Sc2NiZnSi2 (Pmm2)

Sc2NiZnSi2 was built from Y2NiZnSi2 (Pmm2; itself a constructed crystal) by replacing Y by Sc.

How was it computed?
The DFT code relaxed the cell in r2SCAN, with the DFT code's soft PAW datasets, plane waves to 500 eV, Gaussian smearing of 0.1 eV. A copy was also relaxed with PBEsol.

Computing times, on virtual CPUs of a shared AMD EPYC server
Method | k-points | One run
r2SCAN | 10×10×6 | 92 s on 1 CPU
PBEsol | 10×10×6 | 55 s on 1 CPU
r2SCAN+rVV10 | 10×10×6 | 55 s on 1 CPU
HSE06 | 8×8×5 | 74 s on 4 CPUs
HISS | 8×8×5 | 73 s on 4 CPUs
PBEsol+DMFT (w2dynamics) | 10×8×6 | not given
One run is the wall time to compute the 6-atom cell from scratch, at fixed geometry with those k-points, plus any analysis of its bands, orbitals and charges, which differs between methods. DMFT's k-points and times are for primitive cells, which can have fewer atoms, and one run covers its bands and all the iterations of its loop.

The cell's proportions changed by 24% as it relaxed. A machine-learned potential finds that this structure, once disturbed, distorts and gains at least 10 meV per atom. The properties listed below are for a state with no moment on Ni. The plasma energy is the unscreened one, from the bands' slopes on the Fermi surface, which was sampled on a fine grid of its own, and not on the k-mesh. It is not the plasmon's energy, which is shifted by transitions between bands. Among metals that have been measured, Drude fits to optical data mostly come within 10% of such values for simple and noble metals. They are up to about 40% lower for transition metals and their compounds, and lower still for strongly correlated ones. The mean over directions is a root mean square. The product ρλ of resistivity and mean free path follows from the Fermi surface alone, which was sampled on a fine grid of its own, and not on the k-mesh. It assumes one mean free path λ for all electrons, and gives neither ρ nor λ by itself. The smaller it is, the less resistivity a thin film's or wire's surfaces add. As a guide to real films it is rough: among metals that have been measured, fits to resistivity against thickness match it for some, and are larger for most, at times tenfold. The mean over directions is a harmonic one.

Where are the atoms?
{"space_group": "Pmm2 (No. 25)", "abc_angstrom": [3.345, 4.036, 7.016], "angles": [90, 90, 90], "sites": [["Si", "1c", 0.5, 0, 0.6428], ["Si", "1d", 0.5, 0.5, 0.1616], ["Ni", "1c", 0.5, 0, 0.3187], ["Zn", "1d", 0.5, 0.5, 0.8215], ["Sc", "1a", 0, 0, 0.9985], ["Sc", "1b", 0, 0.5, 0.4761]]}

What is known of its stability?
At 0 K, PBEsol finds no imaginary vibration at the zone centre, though the machine-learned potential PET-OMat-S finds it unstable, with imaginary vibration in a supercell of 48 atoms (down to 97i cm⁻¹).

What does the calculation predict?
Formation energy (eV/atom): r2SCAN gives −0.710, PBEsol gives −0.735
Volume per atom (Å³): r2SCAN gives 15.78, PBEsol gives 15.33
Drude plasma energy (mean over directions), in eV: r2SCAN gives 4.61, PBEsol gives 4.44
Resistivity times mean free path, ρλ (mean over directions), in 10⁻¹⁶ Ω m²: r2SCAN gives 12.4, PBEsol gives 12.3

It has no band gap in r2SCAN. It has none in HSE06 or HISS either. Dynamical mean-field theory (PBEsol+DMFT in w2dynamics; U = 8.5 eV and J = 0.93 eV on Ni d) describes the paramagnet at 600 K. Such results depend on U and J. The paramagnet is a Fermi liquid. It has a mass enhancement of 1.1 and no large unscreened d moment.